Relaxed surfaces of H7Ba4C12Na2 (P-3m1)

Miller indices refer to the conventional cell with roughly a = 4.3 Å, c = 22.0 Å. A slab's termination, or an adsorbate's site, needn't be the most stable one. Unless it was free, the lattice is the bulk crystal's, which may come from another functional.

A (01-11) slab (12 Ba, 36 C, 21 H and 6 Na atoms), relaxed in r2SCAN+rVV10 with the first 34 atoms held:
75
Lattice="4.3154 0 0 -2.1577 22.304 0 0 0 28.656" pbc="T T F"
H 0 8.417 12.031
H 2.158 0.626 12.091
H 2.158 15.14 12.152
Na 2.158 12.959 12.522
C 1.439 5.084 12.598
C 2.876 5.084 12.598
C -1.439 18.682 12.814
C 1.439 18.682 12.814
H 2.158 10.684 12.909
Ba 0 2.334 13.064
Ba 2.158 7.871 13.387
H 2.158 22.003 13.512
C 0.72 5.292 13.826
C 3.595 5.292 13.826
C -0.72 18.89 14.041
C 0.72 18.89 14.041
H 2.158 2.18 14.354
Ba 2.158 16.312 14.48
Ba 0 21.848 14.802
H 2.158 13.499 14.958
C 1.439 5.501 15.053
C 2.877 5.501 15.053
Na 2.158 11.223 15.345
C -1.439 19.099 15.269
C 1.439 19.099 15.269
H 2.158 9.043 15.715
H 0 1.252 15.776
H 0 15.766 15.836
Na 0 13.585 16.207
C 0.719 5.71 16.282
C 3.597 5.71 16.282
C -0.719 19.308 16.499
C 0.719 19.308 16.499
H 0 11.31 16.593
C -1.511 16.86 8.396
C 1.511 16.86 8.396
H 0 0.503 8.506
Ba 2.158 1.699 9.126
C -0.707 17.683 9.236
C 0.707 17.683 9.236
H 0 21.476 9.719
C 1.511 4.471 10.272
C 2.805 4.471 10.272
C -1.439 18.132 10.402
C 1.439 18.132 10.402
Ba 0 15.309 10.486
H 0 1.636 10.704
Ba 2.158 21.334 10.848
C 0.705 4.84 11.384
C 3.61 4.84 11.384
H 0 12.793 11.511
C -0.716 18.413 11.606
C 0.716 18.413 11.606
Na 0 10.582 11.821
Ba 2.158 2.879 16.863
Ba 0 8.692 17.409
H 2.158 0.323 17.492
C 1.44 5.928 17.504
C 2.875 5.928 17.504
C -1.469 19.557 17.697
C 1.469 19.557 17.697
H 0 2.392 18.351
H 0 14.279 18.536
Ba 0 17.337 18.557
Ba 2.158 22.041 18.635
C 0.714 6.323 18.69
C 3.601 6.323 18.69
Na 0 12.049 19.047
Na 2.158 14.329 19.486
C 1.474 7.178 19.56
C 2.841 7.178 19.56
H 0 10.03 19.662
H 2.158 16.48 19.753
H 2.158 12.103 19.887
Ba 2.158 9.358 20.84
